Relaxed structures from a DFT study of SiHCH3 adsorbed on Ru/Si-terminated CsCl-type RuSi(110)

They can include metastable forms and reference structures, such as a clean host or a free molecule. Learned potentials proposed many of the starting structures, and made any amorphous part.

A slab (CH4Ru32Si33), relaxed in rev-vdW-DF2 with the first 32 atoms held:
70
Lattice="10.1525 0 0 -3.3842 9.5719 0 0 0 22.5" pbc="T T F"
Ru 0.846 1.196 6
Si 3.384 1.196 6
Ru 5.922 1.196 6
Si 8.46 1.196 6
Si 0 3.59 6
Ru 2.538 3.59 6
Si 5.076 3.59 6
Ru 7.614 3.59 6
Ru -0.846 5.982 6
Si 1.692 5.982 6
Ru 4.23 5.982 6
Si 6.768 5.982 6
Si -1.692 8.375 6
Ru 0.846 8.375 6
Si 3.384 8.375 6
Ru 5.922 8.375 6
Si 0 0 8.072
Ru 2.538 0 8.072
Si 5.076 0 8.072
Ru 7.614 0 8.072
Ru -0.846 2.393 8.072
Si 1.692 2.393 8.072
Ru 4.23 2.393 8.072
Si 6.768 2.393 8.072
Si -1.692 4.786 8.072
Ru 0.846 4.786 8.072
Si 3.384 4.786 8.072
Ru 5.922 4.786 8.072
Ru -2.538 7.179 8.072
Si 0 7.179 8.072
Ru 2.538 7.179 8.072
Si 5.076 7.179 8.072
Ru 0.849 1.19 10.081
Ru 5.923 1.196 10.098
Si 8.479 1.236 10.137
Ru 2.546 3.593 10.084
Ru 7.622 3.587 10.079
Ru -0.835 5.977 10.084
Ru 0.878 8.351 10.123
Ru 5.894 8.386 10.149
Si 3.379 1.2 10.18
Si 0.003 3.583 10.174
Si 5.08 3.583 10.178
Si 1.667 5.956 10.167
Ru 4.181 6.027 10.169
Si 6.791 5.969 10.172
Si -1.686 8.376 10.178
Si 3.378 8.399 10.199
Ru 2.516 0.004 12.123
Ru 4.213 2.416 12.128
Ru 9.308 2.366 12.112
Ru 5.954 4.734 12.113
Ru 0.85 4.754 12.119
Ru -2.475 7.158 12.119
Ru 7.547 0.035 12.186
Si 5.012 0.068 12.22
Si 3.387 4.788 12.239
Si 5.238 7.076 12.227
Si 1.69 2.376 12.272
Si 6.759 2.37 12.338
Si 8.462 4.764 12.264
Si -0.004 7.18 12.284
Ru 2.457 7.213 12.284
Si 6.756 9.55 12.272
H 2.414 7.133 13.986
Si 3.891 8.164 13.964
C 4.245 7.91 15.784
H 4.277 6.838 16.026
H 5.204 8.376 16.047
H 3.446 8.383 16.376

A slab (CH4Ru32Si33), relaxed in rev-vdW-DF2 with the first 32 atoms held:
70
Lattice="10.1525 0 0 -3.3842 9.5719 0 0 0 22.5" pbc="T T F"
Ru 0.846 1.196 6
Si 3.384 1.196 6
Ru 5.922 1.196 6
Si 8.46 1.196 6
Si 0 3.59 6
Ru 2.538 3.59 6
Si 5.076 3.59 6
Ru 7.614 3.59 6
Ru -0.846 5.982 6
Si 1.692 5.982 6
Ru 4.23 5.982 6
Si 6.768 5.982 6
Si -1.692 8.375 6
Ru 0.846 8.375 6
Si 3.384 8.375 6
Ru 5.922 8.375 6
Si 0 0 8.072
Ru 2.538 0 8.072
Si 5.076 0 8.072
Ru 7.614 0 8.072
Ru -0.846 2.393 8.072
Si 1.692 2.393 8.072
Ru 4.23 2.393 8.072
Si 6.768 2.393 8.072
Si -1.692 4.786 8.072
Ru 0.846 4.786 8.072
Si 3.384 4.786 8.072
Ru 5.922 4.786 8.072
Ru -2.538 7.179 8.072
Si 0 7.179 8.072
Ru 2.538 7.179 8.072
Si 5.076 7.179 8.072
Ru 0.849 1.195 10.089
Ru 5.919 1.198 10.089
Ru 2.54 3.587 10.089
Ru 7.601 3.595 10.108
Ru -0.856 5.994 10.108
Ru 4.24 5.971 10.107
Ru 0.843 8.378 10.089
Ru 5.937 8.37 10.107
Si 3.384 1.197 10.192
Si 8.461 1.196 10.185
Si 0.009 3.583 10.179
Si 5.056 3.562 10.152
Si 1.692 5.982 10.185
Si 6.77 5.981 10.222
Si -1.673 8.404 10.152
Si 3.374 8.382 10.177
Ru 7.599 0.014 12.126
Ru -0.831 2.376 12.127
Ru 4.24 2.409 12.125
Ru 0.866 4.777 12.127
Ru 2.519 7.188 12.126
Ru -0.858 9.557 12.125
Si -1.647 4.753 12.196
Ru 5.936 4.801 12.2
Si 5.026 7.214 12.197
Ru 7.602 7.162 12.201
Si 5.067 0.006 12.272
Si 1.699 2.388 12.266
Si 6.784 2.419 12.31
Si 3.41 4.817 12.316
Si -0.02 7.155 12.31
Si 6.748 9.537 12.316
Si 6.683 6.042 14.201
H 5.622 6.784 14.978
H -1.539 4.7 15.138
C 7.772 5.28 15.54
H 7.157 4.621 16.175
H -1.982 6.087 16.176

A slab (CH4Ru32Si33), relaxed in rev-vdW-DF2 with the first 32 atoms held:
70
Lattice="10.1525 0 0 -3.3842 9.5719 0 0 0 22.5" pbc="T T F"
Ru 0.846 1.196 6
Si 3.384 1.196 6
Ru 5.922 1.196 6
Si 8.46 1.196 6
Si 0 3.59 6
Ru 2.538 3.59 6
Si 5.076 3.59 6
Ru 7.614 3.59 6
Ru -0.846 5.982 6
Si 1.692 5.982 6
Ru 4.23 5.982 6
Si 6.768 5.982 6
Si -1.692 8.375 6
Ru 0.846 8.375 6
Si 3.384 8.375 6
Ru 5.922 8.375 6
Si 0 0 8.072
Ru 2.538 0 8.072
Si 5.076 0 8.072
Ru 7.614 0 8.072
Ru -0.846 2.393 8.072
Si 1.692 2.393 8.072
Ru 4.23 2.393 8.072
Si 6.768 2.393 8.072
Si -1.692 4.786 8.072
Ru 0.846 4.786 8.072
Si 3.384 4.786 8.072
Ru 5.922 4.786 8.072
Ru -2.538 7.179 8.072
Si 0 7.179 8.072
Ru 2.538 7.179 8.072
Si 5.076 7.179 8.072
Ru 5.923 1.196 10.098
Ru 2.537 3.581 10.084
Ru 7.648 3.568 10.122
Ru -0.837 5.974 10.084
Ru 4.237 5.981 10.081
Si 3.353 8.345 10.136
Ru 0.851 8.369 10.078
Ru 5.903 8.398 10.149
Ru 0.787 1.228 10.169
Si 3.392 1.195 10.178
Si 8.437 1.194 10.199
Si 0.016 3.622 10.167
Si 5.071 3.593 10.18
Si 1.699 5.981 10.174
Si 6.77 5.976 10.178
Si -1.672 8.359 10.172
Ru 4.203 2.401 12.128
Ru 0.877 4.793 12.119
Ru 5.911 4.806 12.123
Ru -2.498 7.127 12.119
Ru 2.564 7.186 12.112
Ru -0.786 9.56 12.113
Ru 7.558 0.051 12.185
Si 1.691 2.39 12.239
Si 6.683 2.431 12.22
Si -3.233 9.453 12.227
Si 5.095 0.016 12.338
Ru 9.247 2.458 12.284
Si 3.399 4.794 12.272
Si 8.458 4.789 12.284
Si 0.021 7.184 12.263
Si 5.093 7.199 12.272
Si 8.828 0.788 13.964
H -0.847 2.526 13.986
C 9.178 0.541 15.785
H 0.036 0.892 16.038
H 5.696 9.05 16.043
H 8.445 1.116 16.373
